Relaxed structures from a DFT study of a Si dangling bond (backed by three Si, a centre of the Pb family) near the interface of HfO2/SiO2 on Si(110)

They can include metastable forms and reference structures, such as a clean host or a free molecule. Learned potentials proposed many of the starting structures, and made any amorphous part.

A reaction's end (H5Hf34O130Si122, net moment 1 μB), relaxed in r2SCAN:
291
Lattice="10.8885 0 0 0 11.549 0 -0.6497 0.8591 35.8661" pbc="T T T"
Si 2.4 5.86 0.161
Si 2.544 9.872 0.243
Si 6.758 3.967 0.333
Si 8.02 6.004 0.272
Si 1.179 7.917 0.31
Si 6.712 7.981 0.251
Si 7.905 10.042 0.331
Si 1.23 0.236 0.548
Si 6.498 0.382 0.516
Si 2.585 2.145 0.459
Si 8.102 2.056 0.505
Si 1.104 3.95 0.529
Si 3.926 5.973 2.071
Si 5.306 7.917 2.175
Si 3.887 9.811 2.217
Si 5.355 4.079 2.262
Si 9.333 5.988 2.274
Si 10.723 7.924 2.276
Si 9.328 9.861 2.263
Si 5.181 0.216 2.395
Si 10.765 0.18 2.441
Si 9.434 2.108 2.408
Si 3.932 2.191 2.366
Si 10.694 4.065 2.439
Si 2.592 5.998 4.106
Si 6.638 0.198 4.24
Si 6.66 4.084 4.218
Si 8.009 6.008 4.219
Si 1.188 7.903 4.203
Si 6.615 7.904 4.157
Si 2.569 9.806 4.194
Si 7.992 9.819 4.206
Si 1.248 0.198 4.295
Si 7.985 2.131 4.252
Si 2.545 2.171 4.261
Si 1.207 4.102 4.301
Si 5.289 4.079 6.129
Si 3.913 5.993 6.089
Si 5.281 7.904 6.095
Si 10.742 7.909 6.148
Si 3.935 9.827 6.126
Si 9.358 9.825 6.14
Si 5.28 0.215 6.151
Si 10.722 0.207 6.152
Si 9.371 2.146 6.171
Si 3.933 2.153 6.155
Si 10.725 4.085 6.219
Si 9.358 6.004 6.16
Si 1.22 0.208 8.026
Si 6.613 7.906 8.027
Si 6.641 0.229 8.067
Si 2.566 2.146 8.071
Si 8.01 2.152 8.101
Si 1.204 4.068 8.146
Si 6.644 4.07 8.057
Si 2.578 5.979 8.063
Si 7.997 6.005 8.082
Si 1.227 7.919 8.063
Si 2.584 9.841 8.066
Si 7.976 9.827 8.063
Si 5.246 7.903 9.944
Si 10.69 11.745 9.867
Si 9.402 2.143 10.022
Si 3.879 2.153 10.022
Si 5.304 4.032 9.99
Si 3.925 5.942 10.02
Si 9.412 6.021 9.976
Si -0.131 7.942 9.978
Si 9.346 9.832 9.981
Si 3.935 9.859 10.018
Si 5.283 11.785 9.985
Si -0.166 4.094 10.086
Si 1.119 11.748 11.747
Si 2.339 2.197 11.848
Si 6.823 4.026 11.803
Si 1.32 7.913 11.832
Si 6.68 7.89 11.784
Si 8.06 6.013 11.867
Si 8.021 9.831 11.945
Si 6.671 11.793 11.879
Si 8.115 2.079 11.998
Si 2.566 5.956 11.979
Si 2.566 9.895 11.96
Si 1.015 4.116 12.146
Si 5.346 4.084 13.542
Si 5.151 0.465 13.635
Si 3.789 2.342 13.6
Si 0.024 7.842 13.729
Si 5.372 8.008 13.689
Si -0.125 11.686 13.701
Si 4.064 6.007 13.812
Si 9.487 9.667 13.832
Si 4.115 9.943 13.767
Si 9.247 1.885 14.128
Si 8.818 5.678 14.061
Si 10.45 3.991 14.183
H 7.612 5.01 14.655
O 1.243 11.815 14.673
H 5.851 0.773 14.886
H 9.02 6.809 15.006
O 6.378 8.304 14.958
O 3.206 2.776 15.121
O 5.566 3.903 15.218
O 0.859 7.827 15.175
O 3.469 5.473 15.292
O 8.77 9.323 15.285
O 8.251 1.468 15.406
O 3.861 9.716 15.392
O 0.29 4.248 15.671
Si 4.038 4.015 15.844
Si 7.284 9.215 15.93
O 6.844 10.775 16.085
Si 1.245 11.529 16.253
O 0.416 10.149 16.425
Si 7.609 0.569 16.619
Si 0.924 8.62 16.58
Si 3.444 9.917 16.918
O 0.493 1.161 16.995
O 2.686 11.353 16.954
Si -0.11 4.507 17.207
O 2.418 8.68 17.206
O 3.984 3.909 17.434
O 9.415 5.383 17.354
O 7.199 8.488 17.355
O 6.525 1.396 17.523
O 8.778 11.627 17.636
O -0.048 7.988 17.676
O 10.423 3.173 18.044
O 1.078 5.258 18.015
O 4.535 9.929 18.114
Si 0.472 1.922 18.398
O 7.054 5.873 18.634
Si 8.645 5.747 18.707
O 1.931 2.298 19.013
Si 6.508 1.789 19.105
O 8.985 7.321 19.167
Hf 6.853 7.925 19.182
Si 10.483 7.995 19.234
O 7.307 3.153 19.337
Hf 3.642 3.707 19.357
Hf 9.115 11.124 19.494
O -0.118 1.002 19.633
Si 1.26 5.551 19.622
O 4.998 2.05 19.745
O 4.775 7.899 19.662
Si 4.228 9.476 19.664
O 2.847 5.585 19.864
O 7.709 9.61 19.89
O 7.251 0.6 19.972
O 0.593 6.991 20.003
O 10.378 9.44 19.957
O 9 4.975 20.088
O 2.728 9.791 20.123
O 0.586 4.369 20.487
O 5.025 4.765 20.499
Hf 7.001 4.538 20.724
O 5.222 10.111 20.767
O 6.703 6.707 21.009
Hf 1.61 1.453 21.069
O 2.99 2.951 21.143
Hf 4.484 6.625 21.41
O 9.034 11.285 21.534
Hf 6.912 10.755 21.615
O 3.177 12.022 21.783
Hf 10.097 4.655 21.928
Hf 4.589 2.099 21.98
O 3.087 7.955 22.016
O 0.723 11.191 21.985
O 6.392 3.049 22.057
O 9.545 7.434 22.085
Hf 2.489 9.988 22.136
Hf 9.993 9.423 22.228
O 8.075 5.014 22.532
O 7.798 9.201 22.603
O 5.656 12.005 22.628
O 9.447 2.866 22.681
O 1.015 2.155 22.823
O 3.401 5.565 22.797
Hf 7.733 7.115 22.811
O 0.945 8.773 22.943
O 0.518 5.541 23.002
O 5.605 7.394 23.098
Hf 10.138 0.871 23.226
Hf 1.783 6.973 23.455
O 3.758 2.88 23.725
Hf 7.581 2.905 23.747
O 3.783 10.014 23.755
O 8.232 0.966 23.886
O 9.796 10.482 23.89
O 5.981 4.677 24.442
Hf 4.015 4.823 24.533
Hf 4.879 8.486 24.615
O 6.287 10.122 24.62
Hf 4.967 11.674 24.576
Hf 1.903 2.288 24.74
O 6.051 1.871 24.793
O 8.338 6.727 24.752
O 3.331 7.119 24.834
O 0.184 1.141 25.008
O 3.125 0.763 25.255
O 2.077 4.271 25.266
O 0.684 6.808 25.363
Hf 8.277 10.537 25.401
O 7.962 3.515 25.644
Hf 7.152 5.443 26.011
O 5.865 7.08 25.995
O 9.716 9.219 26.005
Hf 9.796 7.339 26.122
O 8.868 12.029 26.482
O 3.891 5.409 26.645
O 4.509 9.234 26.595
O 5.266 11.804 26.634
Hf 6.449 2.338 26.737
Hf 1.747 5.671 26.8
O 1.594 2.045 26.883
Hf -0.111 12.065 27.047
O 7.369 9.825 27.064
O 4.4 2.563 27.176
O 8.576 6.138 27.331
Hf 3.251 0.792 27.408
O 6.233 4.271 27.401
O 1.736 10.835 27.373
Hf 4.457 7.335 27.455
O 0.138 4.665 27.563
O 2.444 7.542 27.605
Hf 5.728 10.201 27.917
O -0.129 7.413 27.989
Hf 1.118 9.039 28.26
Hf 4.395 4.175 28.414
O 6.805 1.641 28.522
O -0.436 1.752 28.485
O 2.456 4.552 28.472
O -0.508 10.45 28.465
Hf 1.033 3.04 28.7
O 5.352 8.498 28.935
Hf 9.769 5.672 28.978
O 4.9 6.054 29.023
O 4.294 11.433 29.013
O 2.631 1.83 29.259
O 8.026 11.286 29.648
O 8.251 4.62 29.727
Si 9.493 10.628 29.82
Si 7.303 1.155 29.967
O 0.192 4.339 30.129
O 1.732 8.974 30.072
O 4.685 3.289 30.304
O 9.19 9.154 30.307
Hf 4.102 1.137 30.588
O 8.34 2.187 30.625
Hf 5.352 7.211 30.632
O 9.745 6.733 30.653
O 6.027 0.907 30.921
O -0.488 11.464 30.86
O 7.22 7.519 31.041
Si 8.169 3.737 31.071
Si 8.779 7.891 31.2
O 3.988 8.398 31.369
Si 2.393 8.48 31.485
O 0.424 2.3 31.617
Si 0.052 3.887 31.698
Si 5.187 4.038 31.706
O 4.819 5.585 31.704
O 6.785 3.894 31.881
O 1.798 7.025 31.88
Si -0.232 0.885 32.11
O 9.39 4.073 32.109
O 3.279 11.761 32.109
O 1.104 4.646 32.659
O 8.993 8.345 32.741
O 1.987 9.491 32.669
O 4.416 3.09 32.801
O 9.275 1.112 32.915
Si 2.269 11.014 33.129
O 0.845 11.768 33.098
Si 1.29 6.191 33.158
O -0.178 6.63 33.644
Si 9.586 7.688 34.071
Si 4.35 3.059 34.432
Si 8.963 1.162 34.491
O 2.276 6.412 34.45
O 2.748 10.945 34.689
O 8.137 2.501 34.904
O 2.806 3.074 34.913
O 5.114 4.411 34.929
O 8.432 6.893 34.878
H 5.156 8.812 34.929
O 8.189 11.338 34.896
O 5.031 1.692 34.993
O -0.625 8.845 34.982
O -0.504 1.282 35.213
H -0.496 4.632 35.26

A reaction's end (H5Hf34O130Si122, net moment 1 μB), relaxed in HSE06:
291
Lattice="10.8885 0 0 0 11.549 0 -0.6497 0.8591 35.8661" pbc="T T T"
Si 2.392 5.855 0.187
Si 8.014 5.999 0.296
Si 1.169 7.91 0.331
Si 6.706 7.974 0.272
Si 2.542 9.861 0.255
Si 7.895 10.039 0.344
Si 6.759 3.962 0.365
Si 6.494 0.382 0.53
Si 8.102 2.048 0.527
Si 2.583 2.137 0.475
Si 1.231 0.224 0.568
Si 1.104 3.941 0.551
Si 3.92 5.963 2.091
Si 5.298 7.907 2.191
Si 3.882 9.799 2.229
Si 5.346 4.067 2.283
Si 9.332 5.981 2.284
Si 10.713 7.919 2.292
Si 9.321 9.855 2.273
Si 5.174 0.206 2.406
Si 9.432 2.098 2.428
Si 3.925 2.179 2.383
Si 10.761 0.17 2.457
Si 10.688 4.056 2.455
Si 2.582 5.987 4.117
Si 6.631 0.185 4.246
Si 6.652 4.072 4.233
Si 7.999 5.996 4.213
Si 1.182 7.893 4.213
Si 6.609 7.893 4.166
Si 2.561 9.794 4.201
Si 7.984 9.808 4.212
Si 1.24 0.185 4.309
Si 7.976 2.119 4.263
Si 2.533 2.158 4.269
Si 1.199 4.09 4.312
Si 5.268 0.2 6.149
Si 5.274 4.063 6.136
Si 3.903 5.979 6.095
Si 9.352 5.989 6.138
Si 5.268 7.891 6.098
Si 3.925 9.813 6.128
Si 9.35 9.81 6.142
Si 10.712 0.193 6.16
Si 3.923 2.137 6.155
Si 9.359 2.131 6.18
Si 10.714 4.069 6.222
Si 10.732 7.894 6.151
Si 1.216 0.194 8.028
Si 7.977 5.985 8.036
Si 6.599 7.889 8.027
Si 6.625 0.206 8.061
Si 2.562 2.133 8.07
Si 7.991 2.132 8.104
Si 1.196 4.052 8.144
Si 6.628 4.053 8.06
Si 2.566 5.965 8.065
Si 1.216 7.903 8.064
Si 2.573 9.822 8.065
Si 7.962 9.808 8.057
Si 9.395 5.998 9.902
Si 5.238 7.884 9.949
Si 10.681 11.727 9.861
Si 3.886 2.137 10.012
Si 9.391 2.124 10.013
Si 5.299 4.029 10.002
Si 3.904 5.932 10.027
Si -0.156 7.919 9.968
Si 3.908 9.829 10.022
Si 9.334 9.817 9.967
Si 5.263 11.755 9.972
Si -0.18 4.075 10.073
Si 1.112 11.729 11.738
Si 2.347 2.167 11.822
Si 6.834 4.018 11.811
Si 8.07 5.992 11.803
Si 6.689 7.876 11.78
Si 1.242 7.881 11.862
Si 8.016 9.824 11.929
Si 6.653 11.772 11.854
Si 8.094 2.058 11.979
Si 2.523 5.943 11.974
Si 2.523 9.851 11.956
Si 1.011 4.073 12.125
Si 5.32 4.091 13.51
Si 5.134 0.439 13.606
Si 3.79 2.332 13.581
Si 9.344 5.983 13.732
Si 5.369 7.996 13.678
Si 4.093 9.92 13.739
Si -0.138 11.706 13.686
Si 4.038 6.007 13.787
Si -0.077 7.792 13.771
Si 9.474 9.686 13.824
Si 9.213 1.882 14.104
Si 10.441 3.976 14.16
O 1.219 11.863 14.661
H 5.852 0.703 14.855
O 6.343 8.301 14.965
O 3.218 2.78 15.097
O 5.55 3.934 15.179
O 0.816 7.804 15.181
O 3.453 5.476 15.267
O 8.731 9.334 15.259
O 8.239 1.414 15.376
O 3.835 9.702 15.362
O 0.253 4.236 15.657
Si 4.032 4.026 15.821
H 8.117 4.352 15.91
Si 7.262 9.208 15.928
H 7.663 3.767 15.971
O 6.821 10.764 16.113
Si 1.238 11.538 16.231
O 0.414 10.155 16.364
Si 7.61 0.55 16.618
Si 0.903 8.627 16.558
Si 3.425 9.907 16.888
O 2.68 11.348 16.919
O 0.493 1.147 17.011
Si -0.09 4.516 17.2
O 2.395 8.68 17.18
O 7.198 8.477 17.349
O 3.988 3.913 17.41
O 9.487 5.451 17.395
O 6.547 1.409 17.516
O 8.781 11.62 17.63
O -0.07 8.045 17.679
O 10.435 3.182 18.03
O 1.122 5.238 17.998
O 4.508 9.916 18.088
Si 0.477 1.931 18.397
O 7.087 5.886 18.636
Si 8.675 5.772 18.728
O 1.934 2.299 19.009
Si 6.525 1.802 19.097
O 8.994 7.343 19.197
Hf 6.865 7.935 19.181
Si 10.491 8.018 19.236
O 7.316 3.164 19.332
Hf 3.654 3.712 19.338
Hf 9.124 11.136 19.491
O -0.116 1.022 19.635
Si 1.274 5.558 19.602
Si 4.231 9.486 19.648
O 5.015 2.061 19.732
O 4.786 7.914 19.662
O 2.856 5.587 19.855
O 7.722 9.627 19.878
O 7.269 0.616 19.963
O 0.609 7 19.968
O 10.389 9.453 19.972
O 9.008 4.982 20.098
O 2.742 9.8 20.132
O 0.588 4.394 20.477
O 5.031 4.774 20.485
Hf 7.005 4.548 20.717
O 5.243 10.137 20.72
O 6.701 6.713 21.007
Hf 1.617 1.455 21.065
O 3.005 2.946 21.12
Hf 4.485 6.633 21.404
O 9.036 11.29 21.531
Hf 6.919 10.764 21.598
O 3.18 12.03 21.793
Hf 10.105 4.659 21.93
Hf 4.596 2.103 21.973
O 3.096 7.965 22.022
O 0.728 11.202 21.985
O 6.395 3.061 22.057
O 9.551 7.453 22.107
Hf 2.492 9.995 22.141
Hf 9.995 9.436 22.235
O 8.083 5.028 22.518
O 7.793 9.209 22.59
O 5.662 12.008 22.625
O 9.45 2.881 22.702
O 1.016 2.161 22.814
O 3.405 5.576 22.79
Hf 7.736 7.12 22.809
O 0.954 8.785 22.943
O 0.524 5.553 22.993
O 5.611 7.393 23.097
Hf 10.141 0.881 23.236
Hf 1.788 6.98 23.451
O 3.762 2.891 23.712
Hf 7.577 2.903 23.752
O 3.789 10.015 23.758
O 8.235 0.978 23.883
O 9.798 10.496 23.893
O 5.982 4.677 24.453
Hf 4.017 4.839 24.528
Hf 4.886 8.485 24.615
O 6.284 10.122 24.629
Hf 4.967 11.673 24.573
Hf 1.913 2.297 24.73
O 6.055 1.865 24.806
O 8.334 6.71 24.751
O 3.339 7.107 24.831
O 0.201 1.155 25.005
O 3.13 0.778 25.252
O 2.095 4.276 25.264
O 0.695 6.802 25.362
Hf 8.277 10.533 25.41
O 7.951 3.514 25.65
Hf 7.149 5.44 26.015
O 5.866 7.081 25.997
O 9.68 9.188 25.988
Hf 9.8 7.317 26.116
O 8.905 12.017 26.469
O 4.506 9.224 26.589
O 5.242 11.801 26.633
Hf 6.444 2.34 26.747
O 3.898 5.409 26.652
Hf 1.759 5.674 26.801
O 1.605 2.054 26.882
Hf -0.092 12.074 27.048
O 7.36 9.865 27.083
O 4.412 2.561 27.211
O 8.586 6.128 27.326
Hf 3.25 0.802 27.409
O 6.236 4.268 27.413
O 1.737 10.835 27.373
Hf 4.457 7.336 27.457
O 0.149 4.68 27.573
O 2.444 7.539 27.605
Hf 5.706 10.207 27.912
O -0.13 7.422 27.983
Hf 1.119 9.039 28.271
Hf 4.404 4.188 28.428
O 6.837 1.606 28.508
O -0.42 1.765 28.477
O 2.464 4.556 28.472
O -0.489 10.461 28.486
Hf 1.041 3.052 28.7
O 5.333 8.506 28.934
Hf 9.771 5.678 28.983
O 4.906 6.066 29.028
O 4.284 11.436 29.012
O 2.632 1.834 29.264
O 8.257 4.625 29.732
O 8.062 11.29 29.693
Si 9.533 10.652 29.853
Si 7.317 1.151 29.968
O 0.194 4.342 30.136
O 1.748 8.958 30.074
O 4.68 3.295 30.325
O 9.263 9.186 30.372
Hf 4.103 1.139 30.588
O 8.333 2.197 30.632
O 9.725 6.746 30.647
Hf 5.36 7.23 30.634
O 6.028 0.906 30.9
O -0.446 11.502 30.875
O 7.223 7.587 31.019
Si 8.171 3.746 31.073
Si 8.786 7.914 31.214
O 3.99 8.395 31.385
Si 2.398 8.49 31.497
O 0.43 2.324 31.656
Si 0.051 3.905 31.708
Si 5.194 4.051 31.72
O 4.843 5.599 31.703
O 6.789 3.903 31.883
O 1.792 7.051 31.919
Si -0.214 0.906 32.139
O 9.389 4.087 32.11
O 3.297 11.784 32.13
O 1.1 4.67 32.665
O 1.996 9.523 32.658
O 4.428 3.121 32.829
O 8.976 8.319 32.768
O 9.287 1.11 32.939
Si 2.285 11.032 33.142
O 0.868 11.796 33.121
Si 1.285 6.204 33.186
O -0.182 6.626 33.68
Si 9.574 7.676 34.098
Si 8.961 1.15 34.512
Si 4.355 3.071 34.456
O 2.267 6.416 34.48
O 2.746 10.932 34.705
O 8.146 2.491 34.934
O 2.814 3.077 34.939
O 8.418 6.884 34.901
H 5.156 8.802 34.947
O 8.17 11.334 34.905
O 5.035 1.703 35.011
O 5.115 4.418 34.965
O 10.251 8.83 35.009
O -0.514 1.248 35.245
H -0.491 4.627 35.281

A reaction's end (H5Hf34O130Si122, net moment 1 μB), relaxed in HSE06:
291
Lattice="10.8885 0 0 0 11.549 0 -0.6497 0.8591 35.8661" pbc="T T T"
Si 2.403 5.85 0.182
Si 8.026 5.994 0.295
Si 1.18 7.905 0.327
Si 6.718 7.969 0.27
Si 2.553 9.856 0.251
Si 7.907 10.034 0.341
Si 6.77 3.957 0.363
Si 6.505 0.377 0.526
Si 8.114 2.043 0.525
Si 2.595 2.132 0.474
Si 1.116 3.937 0.547
Si 1.242 0.22 0.565
Si 3.932 5.957 2.087
Si 5.31 7.901 2.188
Si 3.894 9.793 2.225
Si 5.357 4.062 2.28
Si 9.344 5.975 2.283
Si 10.726 7.913 2.289
Si 9.334 9.85 2.269
Si 5.186 0.201 2.402
Si 9.446 2.093 2.425
Si 3.937 2.174 2.382
Si 10.774 0.164 2.454
Si 10.701 4.051 2.451
Si 2.596 5.981 4.113
Si 6.646 0.179 4.24
Si 6.666 4.066 4.229
Si 8.012 5.99 4.212
Si 1.195 7.887 4.209
Si 6.622 7.887 4.163
Si 2.574 9.788 4.198
Si 7.998 9.802 4.208
Si 1.254 0.179 4.306
Si 7.989 2.113 4.259
Si 2.546 2.152 4.268
Si 1.213 4.084 4.309
Si 5.284 0.193 6.143
Si 5.29 4.057 6.132
Si 3.919 5.973 6.09
Si 9.365 5.983 6.138
Si 5.285 7.885 6.096
Si 10.745 7.888 6.147
Si 3.941 9.807 6.124
Si 9.364 9.804 6.138
Si 10.725 0.187 6.157
Si 3.94 2.131 6.153
Si 9.372 2.124 6.176
Si 10.726 4.062 6.218
Si 7.992 5.979 8.039
Si 6.614 7.884 8.026
Si 1.232 11.737 8.024
Si 6.637 0.198 8.058
Si 2.578 2.125 8.067
Si 8.004 2.125 8.1
Si 1.215 4.044 8.135
Si 6.642 4.046 8.056
Si 2.583 5.958 8.059
Si 1.234 7.896 8.056
Si 2.588 9.816 8.06
Si 7.979 9.803 8.055
Si 9.419 5.99 9.899
Si 5.25 7.88 9.946
Si 10.702 11.723 9.859
Si 3.897 2.132 10.014
Si 9.409 2.117 10.006
Si 5.312 4.022 9.997
Si 3.92 5.926 10.022
Si -0.134 7.912 9.96
Si 3.914 9.821 10.024
Si 9.357 9.81 9.962
Si 5.27 11.747 9.968
Si -0.158 4.066 10.063
Si 1.127 11.73 11.742
Si 2.372 2.165 11.839
Si 6.859 4.013 11.793
Si 8.09 5.99 11.787
Si 6.705 7.87 11.772
Si 6.673 11.761 11.839
Si 1.248 7.862 11.866
Si 8.035 9.816 11.919
Si 8.11 2.048 11.968
Si 2.548 5.934 11.974
Si 2.521 9.839 11.959
Si 1.032 4.065 12.118
Si 5.375 4.09 13.517
Si 5.157 0.422 13.589
Si 3.842 2.33 13.583
Si 5.387 7.998 13.673
Si 4.098 9.911 13.732
Si -0.131 11.709 13.686
Si 4.073 5.992 13.784
Si 9.283 5.989 13.788
Si -0.077 7.777 13.77
Si 9.493 9.685 13.815
Si 9.221 1.893 14.098
Si 10.442 3.985 14.135
O 1.229 11.857 14.659
H 5.878 0.675 14.837
H 8.295 6.202 14.882
O 6.358 8.337 14.953
O 3.296 2.762 15.111
O 5.63 3.949 15.185
O 0.824 7.794 15.176
O 3.497 5.452 15.264
O 8.752 9.341 15.252
O 8.249 1.475 15.39
O 3.85 9.697 15.358
O 0.238 4.22 15.645
Si 4.105 4.016 15.827
Si 7.282 9.234 15.919
O 6.854 10.792 16.103
Si 1.25 11.527 16.227
O 0.425 10.145 16.361
Si 7.625 0.585 16.619
Si 0.912 8.616 16.554
Si 3.436 9.897 16.883
O 2.692 11.337 16.915
O 0.509 1.138 17.006
H 4.849 6.896 17.081
Si -0.139 4.489 17.181
O 2.405 8.67 17.174
O 9.395 5.37 17.346
O 7.218 8.501 17.34
O 4.041 3.909 17.415
O 6.545 1.418 17.519
O 8.795 11.651 17.63
O -0.061 8.027 17.671
O 10.419 3.155 18.022
O 1.046 5.248 17.982
O 4.514 9.909 18.089
Si 0.481 1.92 18.392
O 7.056 5.881 18.637
Si 8.644 5.748 18.703
O 1.935 2.307 19.001
Si 6.525 1.804 19.101
O 8.984 7.323 19.154
Hf 6.856 7.934 19.161
Si 10.48 8 19.225
O 7.312 3.169 19.337
Hf 3.656 3.714 19.335
Hf 9.123 11.13 19.485
O -0.103 1.007 19.631
Si 1.245 5.538 19.585
O 5.018 2.058 19.741
O 4.783 7.923 19.681
Si 4.229 9.495 19.652
O 2.83 5.565 19.811
O 7.714 9.621 19.874
O 7.273 0.616 19.961
O 0.589 6.982 19.971
O 10.376 9.437 19.959
O 8.997 4.983 20.084
O 2.738 9.806 20.131
O 0.573 4.371 20.468
O 5.019 4.787 20.494
Hf 6.995 4.554 20.719
O 5.236 10.155 20.721
O 6.705 6.723 21.005
Hf 1.616 1.459 21.062
O 3.005 2.946 21.119
Hf 4.497 6.647 21.418
O 9.04 11.288 21.523
Hf 6.92 10.766 21.594
O 3.176 12.032 21.796
Hf 10.098 4.659 21.92
Hf 4.595 2.103 21.971
O 3.097 7.97 22.024
O 0.726 11.2 21.982
O 6.391 3.066 22.058
O 9.55 7.454 22.098
Hf 2.49 9.998 22.141
Hf 9.997 9.437 22.228
O 8.079 5.031 22.513
O 7.795 9.213 22.59
O 5.664 12.01 22.625
O 9.448 2.883 22.698
O 1.015 2.159 22.812
O 3.402 5.58 22.787
Hf 7.739 7.126 22.804
O 0.953 8.784 22.939
O 0.521 5.553 22.981
O 5.611 7.396 23.099
Hf 10.141 0.881 23.232
Hf 1.785 6.978 23.446
O 3.76 2.893 23.711
Hf 7.577 2.903 23.749
O 3.787 10.018 23.759
O 8.234 0.977 23.876
O 9.798 10.496 23.888
O 5.979 4.68 24.45
Hf 4.015 4.84 24.525
Hf 4.882 8.488 24.618
O 6.282 10.121 24.628
Hf 4.968 11.675 24.572
Hf 1.913 2.298 24.728
O 8.334 6.712 24.747
O 6.056 1.866 24.804
O 3.336 7.108 24.829
O 0.201 1.155 25.002
O 3.131 0.779 25.25
O 2.093 4.277 25.262
O 0.694 6.8 25.356
Hf 8.277 10.532 25.405
O 7.951 3.515 25.646
Hf 7.148 5.442 26.01
O 5.865 7.082 25.996
O 9.681 9.189 25.983
Hf 9.8 7.317 26.112
O 8.905 12.015 26.464
O 3.898 5.41 26.65
O 4.505 9.224 26.589
O 5.244 11.801 26.632
Hf 6.445 2.342 26.745
Hf 1.759 5.675 26.799
O 1.605 2.053 26.879
Hf -0.092 12.073 27.044
O 7.361 9.864 27.079
O 4.414 2.56 27.209
O 8.587 6.129 27.323
Hf 3.251 0.801 27.407
O 6.236 4.27 27.409
O 1.738 10.835 27.37
Hf 4.458 7.335 27.457
O 0.15 4.678 27.57
O 2.445 7.539 27.603
Hf 5.709 10.207 27.911
O -0.127 7.42 27.978
Hf 1.121 9.039 28.268
Hf 4.403 4.187 28.425
O 6.841 1.609 28.505
O -0.419 1.763 28.474
O 2.464 4.555 28.469
O -0.489 10.458 28.483
Hf 1.042 3.05 28.696
O 5.338 8.504 28.933
Hf 9.773 5.677 28.979
O 4.906 6.065 29.028
O 4.286 11.436 29.01
O 2.634 1.834 29.262
O 8.26 4.624 29.73
O 8.064 11.291 29.688
Si 9.534 10.651 29.849
Si 7.321 1.152 29.965
O 0.197 4.342 30.132
O 1.751 8.957 30.071
O 4.683 3.295 30.323
O 9.262 9.187 30.373
Hf 4.107 1.139 30.585
O 8.337 2.196 30.63
O 9.73 6.747 30.642
Hf 5.364 7.229 30.633
O 6.031 0.907 30.896
O -0.442 11.501 30.87
O 7.226 7.583 31.02
Si 8.176 3.745 31.071
Si 8.789 7.912 31.212
O 3.995 8.395 31.382
Si 2.402 8.489 31.493
O 0.435 2.323 31.65
Si 0.056 3.903 31.704
Si 5.198 4.05 31.717
O 4.847 5.598 31.703
O 6.794 3.903 31.88
O 1.798 7.048 31.915
Si -0.208 0.904 32.134
O 9.394 4.086 32.107
O 3.303 11.781 32.126
O 1.107 4.666 32.66
O 1.999 9.52 32.655
O 4.434 3.117 32.826
O 8.982 8.315 32.767
O 9.295 1.108 32.936
Si 2.291 11.03 33.137
O 0.875 11.795 33.115
Si 1.294 6.2 33.181
O -0.173 6.622 33.677
Si 9.583 7.672 34.095
Si 8.971 1.147 34.51
Si 4.366 3.067 34.453
O 2.277 6.411 34.474
O 2.754 10.929 34.7
O 8.157 2.488 34.932
O 2.825 3.072 34.938
O 8.43 6.878 34.9
H 5.169 8.797 34.944
O 8.181 11.33 34.902
O 5.046 1.699 35.007
O 5.127 4.413 34.962
O -0.628 8.826 35.006
O -0.503 1.243 35.242
H -0.48 4.622 35.278
